Relaxed structures from a DFT study of these cases:
- (cyclopentadienyl)tris(dimethylamido)hafnium adsorbed on a full inhibitor layer of ethanol (bound by EtOH → C2H5O* + ½ H2; 6.7 per nm²) on bare W(110)
- the reaction HfCp(NMe2)3 → C11H22HfN3* + H* (by C-H scission; HfCp(NMe2)3 = (cyclopentadienyl)tris(dimethylamido)hafnium) at a full inhibitor layer of ethanol (bound by EtOH → C2H5O* + ½ H2; 6.7 per nm²) on bare W(110)
- the reaction [C2H5O]* + HfCp(NMe2)3 → NMe2* + [C2H5O]Hf(C5H5)(NMe2)2 (HfCp(NMe2)3 = (cyclopentadienyl)tris(dimethylamido)hafnium) at a full inhibitor layer of ethanol (bound by EtOH → C2H5O* + ½ H2; 6.7 per nm²) on bare W(110)
- the reaction HfCp(NMe2)3 → Hf(C5H5)(NMe2)2* + NMe2* (HfCp(NMe2)3 = (cyclopentadienyl)tris(dimethylamido)hafnium) at a full inhibitor layer of ethanol (bound by EtOH → C2H5O* + ½ H2; 6.7 per nm²) on bare W(110)
- (cyclopentadienyl)tris(dimethylamido)hafnium adsorbed on a full inhibitor layer of ethanol (bound by EtOH → C2H5O* + ½ H2; 6.7 per nm²), less one molecule per cell, on bare W(110)
- the reaction HfCp(NMe2)3 → C11H22HfN3* + H* (by C-H scission; HfCp(NMe2)3 = (cyclopentadienyl)tris(dimethylamido)hafnium) at a full inhibitor layer of ethanol (bound by EtOH → C2H5O* + ½ H2; 6.7 per nm²), less one molecule per cell, on bare W(110)
- the reaction HfCp(NMe2)3 → Hf(C5H5)(NMe2)2* + NMe2* (HfCp(NMe2)3 = (cyclopentadienyl)tris(dimethylamido)hafnium) at a full inhibitor layer of ethanol (bound by EtOH → C2H5O* + ½ H2; 6.7 per nm²), less one molecule per cell, on bare W(110)
- the reaction [C2H5O]* + HfCp(NMe2)3 → NMe2* + [C2H5O]Hf(C5H5)(NMe2)2 (HfCp(NMe2)3 = (cyclopentadienyl)tris(dimethylamido)hafnium) at a full inhibitor layer of ethanol (bound by EtOH → C2H5O* + ½ H2; 6.7 per nm²), less one molecule per cell, on bare W(110)

They can include metastable forms and reference structures, such as a clean host or a free molecule. Learned potentials proposed many of the starting structures, and made any amorphous part.

A slab (C18H45O9W84), relaxed in r2SCAN+rVV10 with the first 42 atoms held:
156
Lattice="12.9382 0 0 -5.9863 11.47 0 0 0 25" pbc="T T F"
W 3.862 0.273 6
W 11.586 0.819 6
W 6.373 1.365 6
W 1.159 1.912 6
W 8.883 2.458 6
W 3.669 3.004 6
W -1.545 3.55 6
W 6.179 4.096 6
W 0.965 4.643 6
W 8.69 5.189 6
W 3.476 5.735 6
W -1.738 6.281 6
W 5.986 6.827 6
W 0.772 7.374 6
W 8.497 7.92 6
W 3.283 8.466 6
W -1.931 9.012 6
W 5.793 9.558 6
W 0.579 10.104 6
W -4.635 10.651 6
W 3.09 11.197 6
W 0 0 8.235
W 7.724 0.546 8.235
W 2.51 1.092 8.235
W 10.235 1.639 8.235
W 5.021 2.185 8.235
W -0.193 2.731 8.235
W 7.531 3.277 8.235
W 2.317 3.823 8.235
W 10.042 4.37 8.235
W 4.828 4.916 8.235
W -0.386 5.462 8.235
W 7.338 6.008 8.235
W 2.124 6.554 8.235
W -3.09 7.101 8.235
W 4.635 7.647 8.235
W -0.579 8.193 8.235
W 7.145 8.739 8.235
W 1.931 9.285 8.235
W -3.283 9.832 8.235
W 4.441 10.378 8.235
W -0.772 10.924 8.235
W 8.887 2.459 10.447
W 3.859 0.265 10.496
W 11.577 0.803 10.481
W 6.377 1.374 10.458
W 1.163 1.908 10.484
W 3.661 3.001 10.484
W -1.546 3.545 10.474
W 6.185 4.107 10.458
W 0.959 4.635 10.48
W 8.697 5.195 10.476
W 3.485 5.756 10.477
W -1.729 6.295 10.47
W 5.993 6.838 10.467
W 0.763 7.367 10.481
W 8.502 7.912 10.475
W 3.284 8.474 10.475
W -1.934 9.009 10.482
W 5.766 9.525 10.52
W 0.569 10.083 10.463
W -4.638 10.649 10.472
W 3.093 11.182 10.479
W 7.71 0.555 12.52
W 10.031 4.384 12.545
W 0.06 0.051 12.621
W 5.095 2.213 12.625
W -0.302 2.695 12.645
W 4.807 4.881 12.575
W 2.12 6.47 12.575
W 7.086 8.662 12.594
W 2.409 1.028 12.698
W 10.246 1.657 12.686
W 7.488 3.271 12.68
W 2.411 3.813 12.688
W -0.353 5.451 12.703
W 7.353 6.037 12.664
W -3.101 7.102 12.692
W -0.543 8.149 12.664
W 1.918 9.322 12.673
W -3.23 9.85 12.651
W -0.809 10.948 12.665
W 4.319 10.36 12.752
W 4.575 7.614 12.884
O 6.355 10.113 14.044
O 10.154 0.338 14.329
O 4.911 0.91 14.259
O 2.482 2.443 14.285
O -0.25 4.045 14.306
O 7.252 4.656 14.306
O -3.396 8.525 14.316
O 0.734 8.709 14.327
O 4.527 7.602 14.82
H 8.171 0.222 14.928
H 10.772 3.789 15.009
H 1.602 6.922 14.97
H 6.65 1.53 15.16
H 0.746 2.013 15.279
H -1.597 8.568 15.341
H -4.993 10.13 15.321
C 9.189 0.24 15.367
C 5.637 1.208 15.449
C -1.138 3.878 15.404
H 9.01 4.483 15.371
C 1.053 7.799 15.378
C 6.871 9.942 15.388
C 1.756 2.367 15.513
C 7.991 4.87 15.507
H 6.257 6.727 15.463
C -2.657 8.797 15.508
H 4.817 5.72 15.582
H 6.716 8.893 15.649
H 8.088 5.949 15.666
C 5.192 6.746 15.723
H -2.716 9.874 15.7
H 9.2 2.327 15.821
H 0.114 7.408 15.776
H 0.072 10.617 15.799
H 5.155 2.072 15.918
H -0.917 2.919 15.885
H 1.686 3.38 15.923
H -1.31 5.949 15.883
H 3.321 10.739 15.854
H 2.556 0.445 16.005
H 12.28 0.424 16.058
H 2.851 8.722 16.085
C 9.329 1.379 16.345
C 5.69 0.009 16.361
C -1.029 5.019 16.381
C 6.236 10.859 16.396
C 2.402 1.414 16.487
H 7.226 3.141 16.54
H -3.146 6.947 16.495
C 1.865 8.457 16.464
H 5.193 10.603 16.574
C 7.31 4.215 16.688
C -3.208 8.018 16.682
H 10.312 1.371 16.818
H 3.362 1.783 16.845
H 6.307 4.615 16.832
H -0.009 5.116 16.761
H -1.281 11.236 16.764
H -4.253 8.275 16.87
H 1.36 9.342 16.852
H 8.57 1.301 17.127
H 6.366 0.197 17.199
H -1.704 4.857 17.226
C 5.015 7.186 17.165
H 1.743 1.274 17.348
H 1.991 7.752 17.289
H 5.245 8.248 17.276
H 6.778 10.765 17.341
H 3.998 7.022 17.516
H 7.891 4.392 17.598
H -2.628 8.245 17.581
H 5.694 6.623 17.809

A slab (C29H68HfN3O9W84), relaxed in r2SCAN+rVV10 with the first 42 atoms held:
194
Lattice="12.9382 0 0 -5.9863 11.47 0 0 0 30" pbc="T T F"
W 3.862 0.273 6
W 11.586 0.819 6
W 6.373 1.365 6
W 1.159 1.912 6
W 8.883 2.458 6
W 3.669 3.004 6
W -1.545 3.55 6
W 6.179 4.096 6
W 0.965 4.643 6
W 8.69 5.189 6
W 3.476 5.735 6
W -1.738 6.281 6
W 5.986 6.827 6
W 0.772 7.374 6
W 8.497 7.92 6
W 3.283 8.466 6
W -1.931 9.012 6
W 5.793 9.558 6
W 0.579 10.104 6
W -4.635 10.651 6
W 3.09 11.197 6
W 0 0 8.235
W 7.724 0.546 8.235
W 2.51 1.092 8.235
W 10.235 1.639 8.235
W 5.021 2.185 8.235
W -0.193 2.731 8.235
W 7.531 3.277 8.235
W 2.317 3.823 8.235
W 10.042 4.37 8.235
W 4.828 4.916 8.235
W -0.386 5.462 8.235
W 7.338 6.008 8.235
W 2.124 6.554 8.235
W -3.09 7.101 8.235
W 4.635 7.647 8.235
W -0.579 8.193 8.235
W 7.145 8.739 8.235
W 1.931 9.285 8.235
W -3.283 9.832 8.235
W 4.441 10.378 8.235
W -0.772 10.924 8.235
W 8.89 2.465 10.446
W 3.863 0.263 10.485
W 11.58 0.809 10.476
W 6.378 1.374 10.46
W 1.163 1.926 10.483
W 3.668 3.012 10.508
W -1.544 3.547 10.474
W 6.19 4.106 10.456
W 0.961 4.639 10.491
W 8.693 5.195 10.471
W 3.485 5.743 10.483
W -1.73 6.294 10.461
W 5.984 6.827 10.478
W 0.763 7.375 10.472
W 8.501 7.911 10.47
W 3.286 8.468 10.469
W -1.927 9.01 10.486
W 5.768 9.528 10.519
W 0.573 10.092 10.467
W -4.637 10.644 10.459
W 3.094 11.185 10.478
W 7.723 0.577 12.519
W 10.042 4.385 12.538
W 2.142 6.535 12.542
W 0.053 0.053 12.605
W 2.416 0.991 12.647
W 5.124 2.188 12.627
W -0.279 2.697 12.632
W 7.114 8.688 12.6
W 10.245 1.671 12.692
W 7.491 3.289 12.681
W 4.752 4.928 12.659
W -0.358 5.466 12.679
W 7.335 6.036 12.651
W -3.102 7.11 12.675
W -0.55 8.148 12.654
W 1.913 9.348 12.682
W -3.219 9.841 12.653
W 4.304 10.38 12.725
W -0.8 10.966 12.695
W 2.421 3.759 12.846
W 4.628 7.663 12.859
O 6.514 10.137 14.101
O 10.231 0.317 14.323
O 5.061 0.901 14.342
O 2.48 2.225 14.303
O -0.071 4.061 14.304
O 7.356 4.656 14.343
O -3.435 8.503 14.336
O 0.603 8.909 14.332
N 3.581 4.711 14.494
H 2.601 6.647 14.526
O 4.786 7.788 14.795
H 6.961 1.258 15.048
H 2.355 11.408 15.05
H 11.073 3.439 15.091
H 9.236 4.345 15.133
C 2.789 5.737 15.149
H 4.367 2.91 15.191
H 0.815 1.609 15.307
H 0.73 7.129 15.347
H -1.722 7.94 15.294
H -4.798 10.587 15.252
C 9.352 0.165 15.427
C 5.947 1.08 15.443
C -0.925 3.888 15.448
C 8.31 4.888 15.379
H 8.57 5.952 15.392
H 6.725 7.409 15.375
H -2.12 9.649 15.45
C 7.129 10.197 15.406
C 1.804 2.026 15.537
H 1.843 5.329 15.519
H -1.657 5.899 15.483
C -2.547 8.639 15.452
C 4.187 3.907 15.561
H 5.619 6.08 15.558
C 0.761 8.2 15.567
H 9.025 2.253 15.696
C 5.694 7.162 15.676
H 2.904 8.512 15.699
H 7.222 9.175 15.768
H 0.139 10.467 15.827
H 2.891 0.213 15.868
H 5.134 4.342 15.887
H 12.202 0.58 16.027
H 5.674 1.994 15.975
H 1.655 3.002 16.01
H 3.333 6.197 15.979
H 3.675 10.746 15.981
H -0.457 3.162 16.122
C -1.188 5.185 16.166
H -0.114 8.418 16.189
C 9.358 1.4 16.29
C 2.011 8.588 16.322
C 2.591 1.097 16.434
H 3.527 3.839 16.436
C 6.375 11.038 16.401
C -0.078 11.374 16.383
H -0.268 5.614 16.564
H 5.406 10.607 16.639
H 10.36 1.618 16.664
H 7.412 3.427 16.692
C 7.786 4.451 16.731
H 1.935 9.604 16.706
H 3.493 1.576 16.813
H -3.705 7.37 16.774
C -3.217 8.348 16.78
H -1.055 11.274 16.856
H -1.861 5.003 17.014
H -3.958 9.104 17.042
H 8.684 1.28 17.143
H 6.979 5.098 17.077
C 5.442 7.56 17.119
H 6.656 0.027 17.171
H 2.13 7.918 17.179
H 5.423 8.644 17.231
H 1.986 0.781 17.287
H 6.954 11.082 17.328
H 8.597 4.492 17.465
H 4.49 7.17 17.484
H -2.456 8.337 17.567
H 1.697 5.375 17.824
H 6.237 7.169 17.76
H 0.008 7.016 18.289
H 0.353 1.81 18.396
H 10.71 1.262 18.848
H 1.779 3.876 18.756
C 1.564 4.942 18.825
N 0.225 5.175 19.315
C -0.072 6.601 19.304
C -0.141 1.869 19.355
H 2.32 5.407 19.477
C 11.414 1.631 19.578
H -1.092 6.798 19.647
H 8.03 5.024 19.84
H 8.851 3.466 19.852
H 0.618 7.164 19.95
Hf -1.296 4.035 20.015
C 8.72 4.395 20.42
C 0.444 2.265 20.569
N 9.996 5.058 20.636
H 1.472 2.562 20.713
H 9.237 7.027 20.773
C 11.162 1.846 20.961
H 8.226 4.145 21.371
C -3.115 6.3 21.354
H 10.208 1.748 21.456
C -0.568 2.296 21.567
H -2.149 6.751 21.589
H 9.296 6.141 22.306
H -0.423 2.517 22.613

A slab (C29H68HfN3O9W84), relaxed in r2SCAN+rVV10 with the first 42 atoms held:
194
Lattice="12.9382 0 0 -5.9863 11.47 0 0 0 30" pbc="T T F"
W 3.862 0.273 6
W 11.586 0.819 6
W 6.373 1.365 6
W 1.159 1.912 6
W 8.883 2.458 6
W 3.669 3.004 6
W -1.545 3.55 6
W 6.179 4.096 6
W 0.965 4.643 6
W 8.69 5.189 6
W 3.476 5.735 6
W -1.738 6.281 6
W 5.986 6.827 6
W 0.772 7.374 6
W 8.497 7.92 6
W 3.283 8.466 6
W -1.931 9.012 6
W 5.793 9.558 6
W 0.579 10.104 6
W -4.635 10.651 6
W 3.09 11.197 6
W 0 0 8.235
W 7.724 0.546 8.235
W 2.51 1.092 8.235
W 10.235 1.639 8.235
W 5.021 2.185 8.235
W -0.193 2.731 8.235
W 7.531 3.277 8.235
W 2.317 3.823 8.235
W 10.042 4.37 8.235
W 4.828 4.916 8.235
W -0.386 5.462 8.235
W 7.338 6.008 8.235
W 2.124 6.554 8.235
W -3.09 7.101 8.235
W 4.635 7.647 8.235
W -0.579 8.193 8.235
W 7.145 8.739 8.235
W 1.931 9.285 8.235
W -3.283 9.832 8.235
W 4.441 10.378 8.235
W -0.772 10.924 8.235
W 8.89 2.465 10.447
W 3.864 0.265 10.481
W 11.579 0.807 10.475
W 6.377 1.375 10.459
W 1.163 1.926 10.481
W 3.669 3.014 10.506
W -1.546 3.547 10.474
W 6.19 4.105 10.457
W 0.963 4.639 10.488
W 8.694 5.195 10.476
W 3.486 5.743 10.484
W -1.731 6.291 10.465
W 5.986 6.826 10.481
W 0.763 7.375 10.471
W 8.503 7.91 10.471
W 3.287 8.468 10.468
W -1.927 9.008 10.483
W 5.769 9.527 10.523
W 0.574 10.093 10.465
W -4.638 10.643 10.457
W 3.093 11.187 10.477
W 7.719 0.578 12.522
W 10.042 4.381 12.549
W 2.145 6.54 12.542
W 0.052 0.048 12.605
W 2.414 0.996 12.641
W 5.117 2.186 12.626
W -0.287 2.698 12.624
W 7.121 8.681 12.607
W -3.219 9.845 12.638
W 10.243 1.669 12.695
W 7.49 3.283 12.68
W 4.749 4.922 12.669
W -0.347 5.472 12.676
W 7.339 6.031 12.653
W -3.087 7.101 12.688
W -0.553 8.143 12.655
W 1.911 9.35 12.677
W 4.297 10.387 12.723
W -0.806 10.965 12.691
W 2.417 3.769 12.842
W 4.631 7.669 12.855
O 6.548 10.12 14.112
O 10.254 0.323 14.333
O 5.038 0.895 14.337
O 2.441 2.241 14.29
O -0.055 4.048 14.29
O 7.271 4.641 14.337
O -3.469 8.534 14.316
O 0.581 8.905 14.322
N 3.571 4.709 14.501
H 2.61 6.65 14.534
O 4.782 7.807 14.795
H 2.364 11.464 15.045
H 6.926 1.231 15.084
H -1.954 4.05 15.071
H 4.347 2.9 15.192
H 9.135 4.423 15.183
C 2.804 5.748 15.164
H -1.686 8.963 15.242
H -4.783 10.669 15.244
H 0.775 1.575 15.258
H 0.774 7.12 15.315
C 9.366 0.179 15.431
C -0.926 3.857 15.411
C 8.166 4.885 15.421
H 6.718 7.42 15.369
C 7.183 10.196 15.404
C 5.903 1.06 15.455
C 1.748 2.014 15.512
H 8.344 5.96 15.489
C 0.762 8.188 15.547
C -2.731 8.782 15.511
C 4.148 3.891 15.572
H 1.866 5.352 15.562
H 5.608 6.092 15.553
H 2.882 8.593 15.622
H 9.194 2.284 15.743
H -0.892 2.801 15.701
C 5.688 7.175 15.672
H 2.958 0.284 15.781
H 7.364 9.177 15.751
H 0.066 10.443 15.838
H 5.081 4.331 15.93
H 5.625 1.973 15.986
H 1.571 2.975 16.004
H 3.372 6.211 15.978
H -2.544 6.706 16.026
H -3.109 9.706 15.96
H 3.655 10.739 15.968
H 12.2 0.519 16.09
H -0.122 8.36 16.173
C 9.401 1.388 16.333
H -0.541 5.791 16.266
C 2.008 8.63 16.276
C 2.55 1.089 16.395
H 3.464 3.806 16.43
C 6.375 10.962 16.415
C -0.153 11.351 16.391
C -2.861 7.641 16.493
H 7.332 3.308 16.638
C -0.576 4.747 16.577
H 5.403 10.504 16.575
C 7.636 4.35 16.734
H 1.897 9.642 16.66
H 10.375 1.502 16.812
H -3.894 7.53 16.833
H -1.141 11.26 16.843
H 3.382 1.609 16.868
H 0.386 4.468 17.024
H 8.644 1.298 17.117
H 6.78 4.928 17.085
C 5.45 7.567 17.119
H 2.196 7.971 17.125
H 1.916 0.662 17.173
H 0.581 11.466 17.194
H 5.502 8.646 17.254
H -1.337 4.645 17.357
H -2.231 7.825 17.369
H 6.909 10.958 17.369
H 8.419 4.41 17.497
H 4.471 7.233 17.47
H 6.211 7.108 17.758
H -0.227 1.638 18.203
H 0.792 6.666 18.233
H 5.156 2.475 18.289
H 2.269 5.715 18.309
H 5.095 4.946 18.57
C 1.541 6.267 18.93
H 4.019 1.481 19.21
C 0.114 1.816 19.211
C 4.612 2.397 19.243
H 1.897 0.479 19.404
H 2.077 7.116 19.384
N 3.777 3.56 19.473
C 4.605 4.752 19.534
Hf 1.748 3.575 19.701
H 4.02 5.634 19.798
C 1.208 1.174 19.862
N 0.932 5.399 19.919
H -0.915 6.409 19.943
H 5.366 2.287 20.037
H -1.385 3.265 20.002
C -0.528 2.633 20.182
H 5.396 4.643 20.29
C -0.132 6.057 20.632
C 1.279 1.647 21.19
H 0.235 6.935 21.182
C 0.203 2.552 21.387
H -0.588 5.376 21.351
H 2.014 1.365 21.93
H -0.012 3.079 22.305

A slab (C18H45O9W84), relaxed in r2SCAN+rVV10 with the first 42 atoms held:
156
Lattice="12.9382 0 0 -5.9863 11.47 0 0 0 25" pbc="T T F"
W 3.862 0.273 6
W 11.586 0.819 6
W 6.373 1.365 6
W 1.159 1.912 6
W 8.883 2.458 6
W 3.669 3.004 6
W -1.545 3.55 6
W 6.179 4.096 6
W 0.965 4.643 6
W 8.69 5.189 6
W 3.476 5.735 6
W -1.738 6.281 6
W 5.986 6.827 6
W 0.772 7.374 6
W 8.497 7.92 6
W 3.283 8.466 6
W -1.931 9.012 6
W 5.793 9.558 6
W 0.579 10.104 6
W -4.635 10.651 6
W 3.09 11.197 6
W 0 0 8.235
W 7.724 0.546 8.235
W 2.51 1.092 8.235
W 10.235 1.639 8.235
W 5.021 2.185 8.235
W -0.193 2.731 8.235
W 7.531 3.277 8.235
W 2.317 3.823 8.235
W 10.042 4.37 8.235
W 4.828 4.916 8.235
W -0.386 5.462 8.235
W 7.338 6.008 8.235
W 2.124 6.554 8.235
W -3.09 7.101 8.235
W 4.635 7.647 8.235
W -0.579 8.193 8.235
W 7.145 8.739 8.235
W 1.931 9.285 8.235
W -3.283 9.832 8.235
W 4.441 10.378 8.235
W -0.772 10.924 8.235
W 8.887 2.459 10.447
W 3.858 0.265 10.496
W 11.577 0.803 10.481
W 6.377 1.373 10.459
W 1.163 1.909 10.485
W 3.66 3.001 10.483
W -1.545 3.544 10.475
W 6.185 4.107 10.458
W 0.96 4.635 10.48
W 8.697 5.195 10.476
W 3.485 5.756 10.476
W -1.728 6.295 10.469
W 5.993 6.837 10.467
W 0.764 7.367 10.479
W 8.502 7.911 10.474
W 3.284 8.474 10.474
W -1.934 9.009 10.481
W 5.766 9.524 10.522
W 0.569 10.083 10.464
W -4.638 10.65 10.472
W 3.093 11.181 10.478
W 7.709 0.555 12.521
W 10.031 4.385 12.547
W 0.057 0.052 12.622
W 5.094 2.21 12.625
W -0.305 2.697 12.648
W 4.807 4.88 12.577
W 2.124 6.471 12.572
W 7.087 8.66 12.597
W -3.232 9.851 12.646
W 2.405 1.03 12.701
W 10.246 1.659 12.685
W 7.488 3.268 12.678
W 2.412 3.814 12.689
W -0.349 5.457 12.702
W 7.354 6.036 12.664
W -3.102 7.101 12.688
W -0.544 8.146 12.665
W 1.917 9.32 12.674
W -0.813 10.947 12.666
W 4.316 10.362 12.753
W 4.576 7.615 12.885
O 6.345 10.109 14.04
O 10.152 0.342 14.329
O 4.899 0.908 14.256
O 2.476 2.448 14.285
O -0.249 4.052 14.301
O 7.236 4.655 14.301
O -3.43 8.532 14.309
O 0.715 8.73 14.326
O 4.526 7.603 14.819
H 8.168 0.223 14.927
H 10.766 3.891 15.016
H 1.485 6.923 15.021
H 6.635 1.514 15.173
H 0.738 2.051 15.29
H -1.635 8.642 15.331
H -5.005 10.118 15.317
C 9.186 0.244 15.367
C -1.137 3.895 15.401
H 8.978 4.483 15.391
C 1.006 7.847 15.409
C 6.858 9.937 15.386
C 5.618 1.199 15.453
C 1.756 2.383 15.517
C 7.956 4.863 15.515
H 6.235 6.692 15.46
C -2.707 8.794 15.511
H 4.772 5.718 15.583
H 6.695 8.889 15.649
H 8.044 5.94 15.684
C 5.173 6.736 15.722
H 9.201 2.331 15.817
H -0.975 2.904 15.839
H 0.053 7.535 15.844
H -2.834 9.855 15.755
H 0.045 10.607 15.803
H 5.137 2.064 15.92
H 1.712 3.395 15.93
H 3.32 10.743 15.854
H 2.517 0.444 15.995
H 12.273 0.424 16.047
H -1.174 5.951 15.957
H 2.87 8.69 16.041
C 9.322 1.383 16.344
C -0.944 4.99 16.417
H -3.093 6.872 16.392
C 6.231 10.86 16.394
C -0.333 11.466 16.361
C 2.385 1.412 16.485
H 7.203 3.119 16.532
C 1.879 8.496 16.452
C -3.205 7.926 16.645
H 5.19 10.606 16.582
C 7.262 4.195 16.681
H -1.326 11.223 16.743
H 10.301 1.373 16.825
H 3.353 1.758 16.843
H 6.248 4.575 16.801
H 0.085 5.014 16.783
H 1.436 9.421 16.82
H 8.679 8.12 16.856
H 8.556 1.308 17.12
H 6.312 0.182 17.213
C 5.01 7.181 17.165
H 1.726 1.281 17.347
H -1.615 4.839 17.267
H 1.983 7.813 17.298
H 5.268 8.237 17.276
H 6.783 10.772 17.334
H 3.991 7.043 17.52
H 7.819 4.384 17.603
H -2.626 8.126 17.55
H 5.678 6.601 17.806

A slab (C29H68HfN3O9W84, net moment 1 μB), relaxed in r2SCAN+rVV10 with the first 42 atoms held:
194
Lattice="12.9382 0 0 -5.9863 11.47 0 0 0 30" pbc="T T F"
W 3.862 0.273 6
W 11.586 0.819 6
W 6.373 1.365 6
W 1.159 1.912 6
W 8.883 2.458 6
W 3.669 3.004 6
W -1.545 3.55 6
W 6.179 4.096 6
W 0.965 4.643 6
W 8.69 5.189 6
W 3.476 5.735 6
W -1.738 6.281 6
W 5.986 6.827 6
W 0.772 7.374 6
W 8.497 7.92 6
W 3.283 8.466 6
W -1.931 9.012 6
W 5.793 9.558 6
W 0.579 10.104 6
W -4.635 10.651 6
W 3.09 11.197 6
W 0 0 8.235
W 7.724 0.546 8.235
W 2.51 1.092 8.235
W 10.235 1.639 8.235
W 5.021 2.185 8.235
W -0.193 2.731 8.235
W 7.531 3.277 8.235
W 2.317 3.823 8.235
W 10.042 4.37 8.235
W 4.828 4.916 8.235
W -0.386 5.462 8.235
W 7.338 6.008 8.235
W 2.124 6.554 8.235
W -3.09 7.101 8.235
W 4.635 7.647 8.235
W -0.579 8.193 8.235
W 7.145 8.739 8.235
W 1.931 9.285 8.235
W -3.283 9.832 8.235
W 4.441 10.378 8.235
W -0.772 10.924 8.235
W 8.89 2.465 10.446
W 3.864 0.265 10.481
W 11.579 0.807 10.475
W 6.377 1.375 10.459
W 1.163 1.926 10.481
W 3.669 3.014 10.507
W -1.546 3.547 10.474
W 6.19 4.105 10.457
W 0.963 4.639 10.488
W 8.694 5.195 10.476
W 3.486 5.743 10.484
W -1.731 6.291 10.464
W 5.986 6.826 10.481
W 0.763 7.375 10.471
W 8.502 7.91 10.471
W 3.287 8.468 10.468
W -1.927 9.008 10.483
W 5.769 9.527 10.524
W 0.574 10.093 10.465
W -4.638 10.643 10.457
W 3.093 11.186 10.477
W 7.719 0.577 12.522
W 10.041 4.381 12.549
W 2.146 6.54 12.542
W 0.052 0.048 12.606
W 2.414 0.996 12.642
W 5.117 2.185 12.626
W -0.288 2.698 12.625
W 7.121 8.681 12.607
W -3.22 9.846 12.638
W 10.243 1.67 12.694
W 7.489 3.282 12.679
W 4.749 4.922 12.669
W -0.348 5.472 12.676
W 7.339 6.031 12.653
W -3.088 7.101 12.688
W -0.554 8.143 12.655
W 1.91 9.35 12.677
W 4.297 10.387 12.723
W -0.806 10.965 12.691
W 2.417 3.769 12.843
W 4.632 7.669 12.855
O 6.545 10.121 14.111
O 10.252 0.323 14.331
O 5.037 0.894 14.335
O 2.438 2.241 14.29
O -0.056 4.05 14.287
O 7.27 4.64 14.334
O -3.473 8.534 14.313
O 0.581 8.906 14.318
N 3.571 4.71 14.5
H 2.611 6.654 14.53
O 4.781 7.806 14.792
H 2.361 11.462 15.042
H 6.923 1.227 15.088
H -1.954 4.047 15.072
H 4.351 2.905 15.195
H 9.132 4.423 15.183
C 2.802 5.75 15.16
H -1.69 8.959 15.242
H -4.788 10.675 15.243
H 0.774 1.578 15.264
H 0.775 7.121 15.311
C 9.363 0.179 15.429
C -0.925 3.863 15.413
C 8.163 4.884 15.42
H 6.717 7.43 15.372
C 7.179 10.2 15.405
C 5.899 1.057 15.457
C 1.747 2.017 15.516
H 8.339 5.959 15.49
H 5.614 6.094 15.548
C 0.76 8.188 15.545
C -2.736 8.783 15.51
C 4.145 3.895 15.575
H 1.863 5.354 15.554
H 2.88 8.592 15.628
H 9.187 2.284 15.74
H -0.883 2.81 15.711
C 5.688 7.177 15.672
H 2.949 0.282 15.791
H 7.362 9.182 15.752
H 0.054 10.439 15.838
H 5.074 4.339 15.938
H 5.619 1.97 15.987
H 1.571 2.979 16.005
H 3.367 6.213 15.975
H -2.558 6.709 16.034
H -3.111 9.711 15.954
H 3.653 10.74 15.966
H 12.19 0.522 16.087
H -0.555 5.809 16.247
H -0.125 8.358 16.168
C 9.395 1.389 16.329
C 2.004 8.631 16.278
C 2.548 1.095 16.4
H 3.458 3.807 16.428
C 6.371 10.966 16.415
C -0.162 11.347 16.391
C -2.874 7.647 16.495
H 7.325 3.306 16.633
C -0.578 4.767 16.568
H 5.401 10.504 16.58
C 7.63 4.348 16.732
H 1.892 9.644 16.659
H 10.368 1.505 16.81
H -3.908 7.541 16.834
H -1.151 11.261 16.843
H 3.385 1.613 16.866
H 0.386 4.506 17.015
H 8.639 1.298 17.113
H 6.776 4.925 17.084
C 5.443 7.562 17.119
H 2.185 7.973 17.129
H 1.917 0.679 17.186
H 0.571 11.459 17.195
H 5.48 8.641 17.257
H -1.337 4.668 17.352
H -2.247 7.832 17.373
H 6.907 10.97 17.367
H 8.413 4.404 17.495
H 4.469 7.213 17.47
H 6.209 7.112 17.757
H -0.224 1.668 18.217
H 5.152 2.447 18.29
H 2.276 5.753 18.325
H 0.772 6.665 18.26
H 5.08 4.914 18.591
C 1.54 6.284 18.949
H 4.026 1.439 19.209
C 0.098 1.805 19.238
C 4.618 2.355 19.25
H 1.859 0.439 19.418
H 2.052 7.149 19.4
N 3.782 3.511 19.504
C 4.603 4.707 19.56
Hf 1.757 3.551 19.788
H 4.015 5.584 19.839
C 1.174 1.133 19.883
N 0.962 5.402 19.944
H 5.382 2.233 20.032
H -1.387 3.261 20.04
H -0.908 6.376 19.998
C -0.542 2.612 20.216
H 5.406 4.602 20.304
C -0.1 6.049 20.672
C 1.233 1.571 21.223
H 0.26 6.943 21.201
C 0.169 2.487 21.428
H -0.526 5.372 21.412
H 1.953 1.26 21.965
H -0.05 2.997 22.354
